Relaxed structures: Cu3Sn with Ga on 3 of 10 Sn sites

The cell and atoms relaxed within their starting symmetry. The learned potential PET-MAD chose the sites of any additives.

The crystal (Cu30Ga3Sn7), relaxed in r2SCAN:
{"group": "Amm2", "cell": {"a": 4.252, "b": 5.394, "c": 46.992}, "sites": [["Cu", "2a", 0, 0, 0.5704], ["Cu", "2a", 0, 0, 0.6733], ["Cu", "2a", 0, 0, 0.7695], ["Cu", "2a", 0, 0, 0.8652], ["Cu", "2a", 0, 0, 0.9666], ["Cu", "2b", 0.5, 0, 0.0288], ["Cu", "2b", 0.5, 0, 0.1323], ["Cu", "2b", 0.5, 0, 0.2342], ["Cu", "2b", 0.5, 0, 0.3315], ["Cu", "2b", 0.5, 0, 0.426], ["Cu", "4d", 0, 0.2385, 0.0137], ["Cu", "4d", 0, 0.24, 0.7204], ["Cu", "4d", 0, 0.2419, 0.4106], ["Cu", "4d", 0, 0.242, 0.8182], ["Cu", "4d", 0, 0.246, 0.1172], ["Cu", "4e", 0.5, 0.2366, 0.7856], ["Cu", "4e", 0.5, 0.2379, 0.9819], ["Cu", "4e", 0.5, 0.2422, 0.6891], ["Cu", "4e", 0.5, 0.2451, 0.3786], ["Cu", "4e", 0.5, 0.2457, 0.5856], ["Ga", "2a", 0, 0, 0.3639], ["Ga", "2b", 0.5, 0, 0.7366], ["Ga", "2b", 0.5, 0, 0.8327], ["Sn", "2a", 0, 0, 0.0659], ["Sn", "2a", 0, 0, 0.1696], ["Sn", "2a", 0, 0, 0.2695], ["Sn", "2a", 0, 0, 0.4627], ["Sn", "2b", 0.5, 0, 0.5336], ["Sn", "2b", 0.5, 0, 0.637], ["Sn", "2b", 0.5, 0, 0.9291]]}
